Relaxed surfaces of Zn3P4Sn2Te (I-4m2)

Miller indices refer to the conventional cell with roughly a = 4.0 Å, c = 28.7 Å. A slab's termination, or an adsorbate's site, needn't be the most stable one. Unless it was free, the lattice is the bulk crystal's, which may come from another functional.

A (001) slab (8 P, 4 Sn, 2 Te and 6 Zn atoms), relaxed in r2SCAN+rVV10:
20
Lattice="5.7148 0 0 0 5.7148 0 0 0 28.595" pbc="T T F"
Zn 0 0 8.124
P 1.567 1.566 8.317
P 4.148 4.148 8.317
Sn 2.857 0 9.897
Sn 0 2.857 9.896
P 4.289 1.427 11.435
P 1.426 4.288 11.435
Zn 0 0 12.659
Zn 2.857 2.857 12.652
Te 1.431 1.429 14.298
Te 4.284 4.286 14.298
Zn 2.857 0 15.943
Zn 0 2.857 15.936
P 4.289 1.431 17.16
P 1.426 4.284 17.16
Sn 0 0 18.699
Sn 2.857 2.857 18.698
P 1.567 1.291 20.278
P 4.148 4.424 20.278
Zn 0 2.857 20.471

A (001) slab (4 P, 2 Sn, 1 Te and 3 Zn atoms), relaxed in r2SCAN+rVV10 with the first 4 atoms held:
10
Lattice="4.041 0 0 0 4.041 0 0 0 26.9541" pbc="T T F"
P 2.02 0 11.407
Zn 0 0 12.657
P 0 2.02 13.906
Sn 2.02 2.02 15.427
Zn 0 0 7.284
P 0 2.02 8.263
Sn 2.02 2.02 9.886
P 2.02 0 16.938
Zn 0 0 18.194
Te 0 2.02 19.851

A (1 1 10) slab (24 P, 12 Sn, 6 Te and 18 Zn atoms), relaxed in r2SCAN+rVV10:
60
Lattice="5.7148 0 0 0 20.2247 0 0 0 24.6882" pbc="T T F"
Te 4.243 6.237 6.848
P 4.188 1.947 6.948
P 4.246 10.207 7.178
P 4.199 14.292 7.202
P 4.233 18.088 7.182
Zn 5.236 3.928 7.534
Zn 5.493 8.311 7.735
Sn 5.407 20.222 7.731
Sn 5.412 12.31 7.848
Zn 5.404 16.162 7.853
Zn 2.965 1.879 8.985
Te 1.54 4.089 9.143
Zn 3.038 6.256 9.185
P 1.514 8.077 9.258
Sn 2.912 10.17 9.328
Zn 3.005 14.182 9.279
P 1.502 16.032 9.311
Sn 2.905 18.122 9.325
P 1.537 0.03 9.418
P 1.554 12.294 9.509
Te 4.353 2.068 11.247
P 4.382 6.076 11.162
P 4.366 14.068 11.26
Zn 0.06 20.104 11.286
Zn 0.133 4.216 11.363
Sn 0.083 8.165 11.355
P 4.363 10.252 11.416
Zn 0.073 12.166 11.398
Sn 0.098 16.138 11.428
P 4.361 18.215 11.42
P 1.503 4.067 13.268
Sn 2.955 6.145 13.26
Zn 2.931 10.117 13.29
P 1.505 12.031 13.273
Sn 2.94 14.117 13.333
Zn 2.991 18.067 13.325
Zn 2.917 2.179 13.402
P 1.509 8.215 13.429
Te 1.495 20.215 13.442
P 1.524 16.207 13.526
P 4.412 9.989 15.179
P 4.394 2.028 15.27
Sn 0.048 4.161 15.363
P 4.36 6.251 15.377
Zn 0.147 8.101 15.409
Sn 0.054 12.112 15.36
P 4.372 14.206 15.43
Zn 0.181 16.027 15.503
Te 4.397 18.193 15.545
Zn 0.108 0.179 15.704
Zn 2.547 6.121 16.835
Sn 2.555 9.973 16.84
Sn 2.55 2.061 16.957
Zn 2.636 13.971 16.953
Zn 2.379 18.354 17.154
P 1.376 4.195 17.506
P 1.341 7.991 17.486
P 1.389 12.076 17.51
P 1.331 0.111 17.741
Te 1.386 16.046 17.84

A (101) slab (12 P, 6 Sn, 3 Te and 9 Zn atoms), relaxed in r2SCAN+rVV10 with the first 10 atoms held:
30
Lattice="4.041 0 0 -2.0205 14.4569 0 0 0 25.6547" pbc="T T F"
Zn 2.02 7.865 11.141
P 0 9.073 11.312
Zn 2.02 13.327 11.912
P 2.02 0.108 12.087
Zn 0 4.333 12.683
Te 2.02 5.958 12.913
Sn 0 10.302 13.526
P 2.02 11.807 13.738
Sn 2.02 1.331 14.3
P 0 2.842 14.513
P 0 9.991 7.146
Zn 2.02 8.971 7.444
P 2.02 0.811 7.959
Zn 2.02 14.198 8.385
Te 2.02 6.589 8.712
Zn 0 5.153 9.256
Sn 0 10.866 9.449
P 2.02 12.331 9.798
Sn 2.02 1.826 10.185
P 0 3.313 10.584
Zn 2.02 7.155 15.275
P 0 8.441 15.289
Zn 2.02 12.719 15.929
P 0 13.976 16.106
Zn 0 3.932 16.631
Sn 0 10.036 17.182
Te 2.02 5.465 17.256
Sn 2.02 1.215 17.917
P 2.02 11.293 17.927
P 0 2.427 18.676

A (112) slab (16 P, 8 Sn, 4 Te and 12 Zn atoms), relaxed in r2SCAN+rVV10:
40
Lattice="5.7148 0 0 0 14.5974 0 0 0 24.9992" pbc="T T F"
P 4.949 2.204 7.341
P 0.785 3.759 7.566
Te 4.112 7.217 7.841
Sn 2.269 12.706 8.016
Zn 0.129 8.921 8.096
Zn 5.511 0.429 8.707
Sn 2.856 2.794 8.837
P 1.647 10.325 8.947
Zn 5.623 5.276 9.157
P 4.396 13.07 9.367
Zn 3.005 8.545 9.884
P 1.605 0.942 10.086
P 4.217 4.052 10.619
Sn 0.024 11.311 10.658
Te 1.399 6.693 10.888
Zn 3.021 13.988 11.145
Sn 0.028 2.284 11.613
P 4.306 9.469 11.622
Zn 2.865 4.971 12.27
P 1.568 12.495 12.268
P 4.425 0.424 12.731
Zn 0.008 7.949 12.73
P 1.448 3.45 13.377
Sn 2.885 10.635 13.386
Zn 0.164 13.529 13.854
Te 4.257 6.227 14.111
Sn 2.881 1.608 14.341
P 1.36 8.868 14.381
P 4.463 11.977 14.913
Zn 0.147 4.374 15.115
P 1.539 14.447 15.632
Zn 2.766 7.644 15.842
P 4.504 2.594 16.052
Sn 5.714 10.126 16.162
Zn 2.653 12.491 16.292
Zn 2.986 3.999 16.903
Sn 5.126 0.214 16.984
Te 1.254 5.703 17.158
P 3.642 9.16 17.434
P 2.091 10.715 17.658
